Relaxed structures: amorphous Al39La33Hf21Si7 oxynitride with 28% N

A learned potential made each cell by melting and quenching, and DFT then relaxed it at 0 K.

A cell of the glass, with its volume free (Al16Hf9La13N17O42Si3), relaxed in r2SCAN+rVV10:
100
Lattice="11.25 0 0 0 11.25 0 0 0 11.25" pbc="T T T"
Al 9.395 2.611 0.125
O 9.682 4.358 0.123
Hf 9.256 6.419 0.09
N 3.977 8.464 0.068
La 6.163 7.747 0.279
O 2.267 10.495 0.33
O 1.261 4.923 0.433
O 9.106 8.454 0.501
La 0.052 11.15 0.801
Al 3.185 0.741 1.182
O 1.527 7.445 1.216
O 1.598 1.446 1.552
O 7.693 6.307 1.606
Hf 2.758 8.944 1.596
O 6.411 3.468 1.718
O 7.173 0.046 1.76
N 9.404 2.027 1.821
O 10.374 6.355 1.798
O 4.498 1.84 1.858
Al 0.839 5.941 1.852
O 3.803 10.656 2.485
Al 8.661 0.58 2.627
Si 5.076 3.179 2.61
O 9.848 10.443 2.717
La 8.262 4.319 2.77
O 4.131 4.493 2.809
La 9.191 8.047 2.981
La 0.371 2.63 3.084
O 3.782 8 3.073
O 1.396 9.773 3.176
N 1.192 5.143 3.452
La 5.745 0.354 3.637
Al 2.763 4.332 4.008
Al 11.189 10.447 3.967
O 2.412 2.621 4.085
O 5.523 2.652 4.11
O 7.98 0.898 4.207
La 5.175 6.474 4.2
O 9.681 5.744 4.41
Hf 3.231 9.464 4.433
N 11.146 0.84 4.717
N 7.413 7.756 4.678
O 7.065 4.975 4.872
O 10.623 9.055 4.943
Al 0.18 5.51 4.97
O 3.965 11.197 5.304
O 3.554 5.082 5.434
Al 8.263 6.231 5.418
N 4.646 8.396 5.574
La 1.929 1.175 5.842
Al 6.468 8.708 5.917
N 1.963 9.202 6.025
O 6.482 10.516 5.973
Si 0.407 8.482 6.12
La 8.843 0.382 6.246
N 0.61 4.137 6.191
N 0.507 6.815 6.242
La 5.778 3.361 6.463
O 3.237 2.807 6.768
Al 4.965 11.088 6.773
O 7.826 2.398 7.125
N 8.801 6.438 7.138
Hf 2.509 4.656 7.254
Hf 3.476 8.296 7.283
Al 11.207 3.153 7.513
O 11.057 9.119 7.554
O 5.059 1.323 7.671
O 6.725 8.233 7.69
O 10.313 1.59 7.86
Hf 10.617 6.021 7.866
O 6.246 5.34 8.046
N 3.685 6.404 8.012
N 4.604 9.88 8.088
Al 7.407 6.651 8.222
O 1.855 0.255 8.252
O 7.949 10.583 8.351
Al 8.834 2.702 8.513
N 10.044 4.101 8.598
Al 6.409 9.775 8.585
Al 1.031 9.954 8.571
Hf 3.43 2.052 8.824
N 1.351 2.741 8.771
O 1.243 5.374 8.847
N 4.101 3.925 8.898
Si 4.823 5.437 8.882
Al 0.349 1.137 9.146
O 2.305 8.843 9.058
La 9.386 9.134 9.45
O 10.484 6.861 9.752
N 11.112 10.689 9.792
O 7.739 6.956 9.93
O 8.197 2.246 10.111
Hf 0.325 4.037 10.148
Hf 3.836 10.093 10.08
O 6.048 9.96 10.318
O 4.999 6.084 10.367
La 2.552 6.673 10.385
N 3.993 0.911 10.588
O 10.93 2.057 10.64
La 6.294 1.247 11.233

A cell of the glass, with its volume free (Al16Hf8La14N16O43Si3), relaxed in r2SCAN+rVV10:
100
Lattice="11.0323 0 0 0 11.0323 0 0 0 11.0323" pbc="T T T"
N 9.796 1.67 0.012
O 1.749 1.057 0.203
N 0.536 4.484 0.34
Hf 10.872 10.958 0.321
O 9.221 9.773 0.427
O 4.319 10.215 0.532
N 6.055 6.369 0.829
Al 0.713 7.671 0.802
La 6.826 10.076 0.795
O 6.565 1.308 0.983
Al 6.639 4.567 0.963
O 1.115 9.388 1.046
N 9.954 7.211 1.125
N 8.496 4.404 1.461
O 2.312 7.075 1.475
Hf 9.496 2.466 1.886
Al 0.777 4.555 2.12
O 10.669 0.603 2.302
O 2.575 4.36 2.329
La 1.814 1.76 2.381
N 5.814 3.891 2.435
Si 5.944 6.93 2.449
O 6.017 8.589 2.501
La 3.503 9.201 2.467
Al 6.128 1.98 2.558
O 4.265 1.872 2.692
O 0.009 3.203 2.931
Hf 9.496 6.564 3.124
N 7.987 2.254 3.267
N 0.382 5.856 3.319
O 7.288 6.438 3.302
N 4.595 6.473 3.421
Hf 2.307 6.449 3.483
O 2.461 10.951 3.493
Hf 4.086 3.882 3.72
Hf 7.401 4.199 3.792
O 6.037 0.641 3.893
O 1.903 8.264 4.143
La 10.807 10.116 4.067
Al 7.702 0.886 4.411
O 9.059 5.084 4.55
O 9.729 7.98 4.499
O 8.493 10.404 4.458
Hf 4.034 0.744 4.66
N 2.777 2.502 4.779
O 4.468 9.747 4.805
N 5.827 3.633 5.146
La 6.662 8.825 5.141
N 2.976 5.29 5.192
O 10.83 1.271 5.333
Al 4.526 6.259 5.265
La 0.28 4.603 5.532
Al 1.492 1.581 5.811
O 7.78 1.722 6.007
O 2.534 0.242 6.116
La 2.734 9.027 6.246
Al 9.992 7.957 6.306
Si 6.373 2.623 6.435
Al 9.584 1.865 6.495
N 5.088 7.367 6.521
O 5.208 1.364 6.611
O 10.863 9.521 6.589
O 9.695 3.553 6.762
N 10.896 6.531 6.949
O 8.266 7.863 6.871
O 1.274 2.605 7.201
La 3.317 3.581 7.25
O 6.683 9.971 7.318
La 8.637 5.425 7.714
N 6.668 3.431 7.851
Al 5.392 11.02 7.891
O 9.699 0.952 7.973
Al 4.3 6.96 8.103
O 2.589 7.493 8.055
Al 10.439 10.376 8.118
O 3.905 10.165 8.189
Al 7.692 8.876 8.26
Al 1.008 6.611 8.392
O 4.334 5.236 8.562
O 1.544 4.955 8.654
O 9.281 9.321 8.876
Al 5.851 4.472 9.038
O 6.734 5.96 9.285
O 5.941 0.703 9.393
O 0.605 10.535 9.386
La 0.566 2.72 9.502
O 9.319 4.015 9.497
La 7.927 2.027 9.646
O 9.417 6.71 9.583
O 3.13 3.044 9.671
O 4.637 7.514 9.789
La 2.692 9.38 9.94
O 1.122 7.313 10.11
N 7.198 8.436 10.054
Si 6.171 7.122 10.318
Al 9.113 8.247 10.472
O 6.003 3.675 10.588
La 2.791 5.304 10.653
La 4.347 1.567 10.889
Hf 9.729 5.296 11.024

A cell of the glass, with its volume free (Al16Hf9La13N17O42Si3), relaxed in r2SCAN+rVV10:
100
Lattice="11.1146 0 0 0 11.1146 0 0 0 11.1146" pbc="T T T"
Si 7.676 10.039 0.143
O 9.794 2.523 0.175
Al 3.331 2.751 0.161
N 1.573 1.946 0.431
La 11.017 0.243 0.545
La 8.452 4.642 0.592
O 0.039 7.693 0.6
O 10.84 4.837 1.024
Al 9.341 7.776 0.969
N 9.087 9.626 0.971
N 5.314 6.717 1.082
O 2.705 7.476 1.331
O 6.523 9.959 1.377
Hf 4.872 8.732 1.453
O 1.38 9.716 1.624
O 3.877 2.3 1.802
O 8.57 6.639 2.146
Al 2.169 2.143 2.271
O 7.19 3.574 2.468
Hf 0.918 7.582 2.491
O 7.862 1.053 2.737
Al 11.049 4.36 2.708
O 9.791 3.072 2.947
N 4.187 9.975 2.947
Al 2.395 10.249 3.002
Hf 8.684 10.297 2.956
La 5.301 0.941 3.119
N 1.448 3.509 3.178
O 10.169 8.329 3.158
O 1.847 0.765 3.308
Si 8.226 2.594 3.267
La 6.08 5.652 3.257
O 10.334 0.008 3.555
N 0.075 5.922 3.691
Al 9.436 6.636 3.729
O 2.601 6.672 3.761
Al 2.369 4.902 3.942
O 1.635 8.956 4.035
O 4.169 4.528 4.137
O 8.314 5.369 4.456
O 8.147 9.518 4.637
La 0.04 1.837 4.726
N 8.158 2.546 4.946
O 6.514 7.127 4.991
Si 2.43 7.774 4.969
O 4.007 1.908 5.098
O 6.15 0.454 5.41
La 10.547 9.263 5.426
Al 3.706 3.556 5.53
O 9.652 7.052 5.596
O 3.753 8.401 5.599
Al 8.61 4.14 5.748
O 2.139 4.461 5.679
Al 0.099 5.933 5.763
O 10.446 4.104 5.889
La 5.983 9.182 5.872
Al 7.884 6.662 6.056
N 1.344 7.374 6.178
O 9.77 0.336 6.383
Al 4.921 1.246 6.448
Hf 7.922 1.268 6.54
N 7.772 5.179 7.1
O 1.062 10.779 7.061
O 4.093 3.505 7.23
O 7.655 7.947 7.331
O 3.973 0.153 7.461
O 6.16 1.931 7.592
O 0.158 5.584 7.581
N 9.025 2.692 7.744
La 2.729 9.004 7.71
O 7.422 10.703 7.673
Al 10.622 3.887 7.781
La 2.555 5.293 7.946
Al 10.605 10.895 7.904
O 9.966 9.212 8.097
O 5.001 8.718 8.153
Al 8.195 9.293 8.33
Al 8.241 4.215 8.502
O 0.987 3.302 8.644
La 2.137 1.216 8.746
Hf 5.341 3.418 8.927
N 4.619 5.377 9.334
La 6.391 6.99 9.256
La 10.641 7.035 9.257
La 5.489 10.851 9.318
N 10.413 0.695 9.415
O 9.874 4.566 9.404
N 2.165 7.226 9.608
Hf 8.77 1.82 9.764
O 1.599 10.272 9.777
N 4.225 2.029 9.88
N 7.228 3.612 9.865
N 7.271 9.141 9.914
O 8.779 6.846 10.621
O 7.556 0.503 10.716
Hf 0.579 3.619 10.781
O 4.027 9.387 10.903
Hf 3.58 6.077 11.001
Hf 2.06 8.776 10.972
N 2.48 4.411 11.078

A cell of the glass, with its volume free (Al16Hf8La14N16O43Si3), relaxed in r2SCAN+rVV10:
100
Lattice="11.1951 0 0 0 11.1951 0 0 0 11.1951" pbc="T T T"
O 9.544 6.73 0.01
Al 1.151 1.091 0.117
O 8.647 9.802 0.27
La 3.97 8.641 0.467
La 11.037 8.809 0.641
O 8.931 3.863 0.771
La 2.289 5.325 0.949
N 6.948 5.884 0.901
Al 10.48 2.973 1.036
O 2.82 3.056 1.006
O 9.361 1.448 1.115
Al 8.733 5.566 1.063
O 2.034 9.172 1.503
Al 8.042 2.535 1.721
La 6.893 10.654 1.717
O 0.829 1.093 1.846
N 6.432 1.734 1.76
N 0.388 4.083 2.091
O 0.84 6.67 2.234
Al 6.009 6.566 2.303
O 5.679 8.337 2.259
O 4.406 5.839 2.649
O 9.482 5.924 2.64
Hf 1.986 2.451 2.772
O 10.463 9.195 2.766
Si 11.09 5.511 2.959
Al 5.405 1.934 3.238
N 3.609 1.387 3.307
O 8.735 2.801 3.326
La 10.095 0.571 3.398
La 1.514 8.942 3.736
O 6.898 6.453 3.808
O 8.145 10.379 3.773
La 8.734 8.178 3.884
O 5.577 3.531 4.133
O 2.777 3.972 4.109
Al 4.322 4.788 4.082
O 0.792 2.36 4.588
Al 4.034 0.343 4.724
La 7.929 4.401 4.706
N 11.147 5.533 4.692
O 2.583 7.187 4.688
La 4.904 7.849 4.814
O 0.458 10.698 4.792
N 5.787 0.964 4.928
N 3.641 9.804 5.075
Al 0.008 3.76 5.446
Al 2.496 2.791 5.553
O 9.635 1.048 5.67
O 4.37 5.595 5.666
Al 5.611 2.566 5.812
O 6.966 8.62 5.765
O 2.517 0.901 6.075
Hf 2.153 5.906 6.117
La 7.696 11.12 6.134
N 9.539 8.18 6.341
Hf 0.155 0.413 6.507
N 9.731 4.029 6.503
N 1.481 3.932 6.612
O 7.957 6.175 6.624
Hf 10.213 6.154 6.562
Al 2.846 10.302 6.609
N 4.043 2.84 6.653
N 6.84 3.455 6.77
Si 7.918 7.814 6.833
N 0.716 6.932 7.341
N 1.23 9.81 7.354
Al 10.767 8.907 7.599
O 9.996 10.605 7.728
O 3.186 6.386 7.894
Hf 8.269 4.054 8.043
La 4.812 4.701 7.995
Hf 3.11 1.781 8.119
O 1.065 1.312 8.223
N 3.708 10.86 8.195
O 7.441 8.251 8.286
O 7.18 0.12 8.503
O 9.757 5.547 8.628
La 0.33 3.662 8.734
Al 1.863 7.098 8.796
O 9.194 2.612 8.995
Hf 1.861 10.397 9.222
Hf 5.425 0.038 9.332
O 2.789 3.444 9.322
O 10.518 8.346 9.301
O 4.852 1.944 9.509
O 6.821 5.035 9.452
Al 10.485 6.647 9.728
La 9.27 0.454 9.79
O 2.277 8.52 9.799
O 0.985 6.091 10.072
O 2.69 0.906 10.472
O 5.06 6.791 10.544
La 7.391 8.132 10.451
O 0.352 10.858 10.573
Al 3.774 2.769 10.712
O 0.225 2.508 10.821
Si 5.928 5.396 10.814
N 5.649 10.004 10.889
O 4.765 4.271 10.97

A cell of the glass, with its volume free (Al16Hf9La13N17O42Si3), relaxed in r2SCAN+rVV10:
100
Lattice="11.0927 0 0 0 11.0927 0 0 0 11.0927" pbc="T T T"
Al 5.741 4.557 0.042
O 10.399 8.545 0.143
O 7.503 4.283 0.211
O 1.138 10.571 0.198
Hf 4.337 2.074 0.447
Al 8.534 5.733 0.497
O 1.987 5.68 0.876
Al 6.315 10.905 0.886
O 7.802 0.768 0.982
La 0.349 3.866 1.001
N 5.698 9.151 1.139
La 9.927 0.036 1.29
N 7.327 6.991 1.307
N 2.378 2.029 1.417
La 3.263 9.881 1.442
N 5.158 3.664 1.532
O 9.638 5.59 1.988
La 0.368 7.32 2.032
N 5.297 0.862 2.077
O 9.586 2.35 2.23
La 3.844 5.466 2.311
Si 6.49 8.1 2.342
La 7.056 2.782 2.549
O 1.726 8.996 2.897
O 10.146 9.455 3.043
O 0.52 0.57 3.129
O 7.474 9.056 3.231
N 5.175 7.378 3.278
Hf 2.15 1.673 3.487
Si 4.933 0.723 3.698
O 0.585 3.498 3.744
Al 9.086 5.841 3.669
O 1.898 6.079 3.652
Al 10.024 2.872 3.81
Al 0.528 10.049 3.841
N 3.42 0.055 3.925
O 3.188 3.528 4.086
O 10.217 7.129 4.14
Al 8.936 8.575 4.125
O 8.859 4.181 4.174
O 6.094 4.454 4.449
O 7.821 6.757 4.49
Al 1.747 4.606 4.596
N 5.857 1.551 4.796
La 3.096 8.394 4.805
Hf 5.915 6.494 4.9
Al 4.577 3.842 5.196
O 9.726 2.14 5.399
O 1.653 1.711 5.505
O 4.019 5.572 5.46
N 1.092 9.759 5.524
O 9.191 9.278 5.7
La 7.713 3.41 6.234
O 5.16 7.875 6.2
Hf 0.233 2.769 6.473
N 1.436 4.506 6.463
O 2.159 7.337 6.456
Al 5.392 1.439 6.615
La 10.985 7.853 6.627
Hf 1.894 0.06 6.743
N 4.958 3.246 6.866
Al 2.826 5.794 6.859
O 3.874 0.624 7.181
O 7.017 1.495 7.444
O 7.468 7.784 7.438
O 6.037 10.014 7.436
O 9.614 5.925 7.541
Si 5.971 8.398 7.496
La 8.402 10.412 7.497
N 0.781 1.385 7.882
O 6.911 5.035 7.915
O 10.074 3.277 8.163
Al 8.064 6.327 8.194
Al 5.249 4.476 8.279
La 2.919 2.923 8.406
N 3.693 5.443 8.399
O 1.938 9.889 8.364
O 10.074 8.962 8.625
Hf 10.992 5.173 8.92
O 5.286 8.042 8.927
Al 10.562 1.766 9.063
N 0.972 6.913 9.097
La 4.226 10.32 9.139
O 9.184 0.75 9.244
N 5.12 3.402 9.835
O 1.457 4.209 9.787
La 7.292 1.995 9.861
O 8.217 6.816 9.919
Hf 1.004 8.896 9.862
O 2.968 1.233 10.037
Al 9.127 8.445 10.028
Hf 2.722 6.285 10.086
O 7.638 9.336 10.149
N 5.515 0.593 10.524
O 10.03 5.12 10.633
O 0.031 1.91 10.746
Hf 6.311 7.825 10.773
N 2.75 8.317 10.774
O 4.907 6.139 11.038
Al 1.589 1.15 11.09

A cell of the glass, with its volume free (Al16Hf9La14N16O43Si2), relaxed in r2SCAN+rVV10:
100
Lattice="11.2357 0 0 0 11.2357 0 0 0 11.2357" pbc="T T T"
O 8.793 1.472 0.121
Al 2.48 8.619 0.354
O 2.911 1.995 0.54
Al 2.29 5.564 0.569
Hf 10.853 9.42 0.611
N 3.808 9.953 0.593
O 0.523 5.32 0.851
O 0.119 0.154 0.986
Al 10.463 1.726 0.995
N 6.441 9.025 1.017
Hf 7.716 11.098 0.974
O 4.664 4.211 1.395
O 7.237 6.204 1.391
Al 8.404 4.927 1.714
N 1.258 8.596 1.772
La 2.327 0.118 1.995
O 9.769 8.374 2.06
Al 5.004 9.831 2.105
Hf 11.211 6.885 2.152
Al 6.542 7.602 2.155
O 2.568 5.514 2.311
O 5.964 0.076 2.376
N 10.697 2.684 2.59
O 7.991 3.448 2.587
N 8.562 0.765 2.662
Al 4.309 5.41 2.653
O 4.972 7.007 2.728
La 5.756 2.507 2.769
O 9.485 5.801 2.786
Si 9.139 2.289 3.166
La 1.962 3.34 3.196
O 3.545 1.594 3.316
O 3.908 9.73 3.507
N 7.17 8.415 3.675
N 4.596 4.34 4.091
N 0.037 7.101 4.118
Hf 9.041 7.714 4.077
La 1.642 8.742 4.284
La 7.545 10.809 4.428
O 1.507 11.215 4.614
O 8.986 2.572 4.792
La 10.266 4.765 4.925
O 1.398 4.432 5.009
La 5.294 7.688 5.061
La 4.174 0.307 5.315
O 6.098 1.894 5.259
O 9.232 9.318 5.264
O 8.488 6.34 5.438
O 2.925 7.387 5.549
O 5.777 9.896 5.837
Hf 4.846 3.662 5.905
Si 1.189 11.214 6.209
O 3.367 2.33 6.353
Hf 2.114 5.75 6.36
O 8.68 0.439 6.578
Hf 7.996 2.532 6.623
O 6.687 4.138 6.578
O 0.179 9.999 6.618
Al 9.67 10.216 6.674
O 0.674 1.378 6.827
O 4.046 5.21 6.927
O 0.125 6.125 6.866
O 2.583 10.708 6.921
N 9.236 4.071 7.234
O 6.347 7.358 7.178
Hf 7.66 5.798 7.317
Al 2.002 2.376 7.45
O 1.622 4.037 7.701
La 6.685 9.726 7.913
Al 10.337 5.244 8.008
O 5.166 0.454 8.216
O 9.348 9.693 8.312
O 2.21 6.573 8.388
O 9.247 6.647 8.383
La 0.078 8.041 8.61
N 7.697 2.033 8.697
La 4.625 6.582 8.971
O 2.251 1.673 9.059
Al 1.756 5.03 9.11
La 3.234 10.739 9.173
N 6.82 5.489 9.259
N 5.002 8.884 9.275
La 9.658 0.84 9.357
Al 6.114 1.31 9.433
O 0.035 5.198 9.494
Hf 7.421 3.714 10.011
O 1.347 9.411 10.319
Al 1.759 2.538 10.515
N 5.692 2.713 10.549
N 2.68 4.27 10.486
O 6.414 11.118 10.51
La 8.246 7.119 10.625
O 10.509 7.724 10.731
N 11.21 2.601 10.758
Al 5.412 9.586 10.878
Al 10.697 4.361 10.991
O 2.98 7.01 11.11
O 9.068 10.092 11.121
Al 4.139 3.301 11.232
N 8.913 4.67 11.2
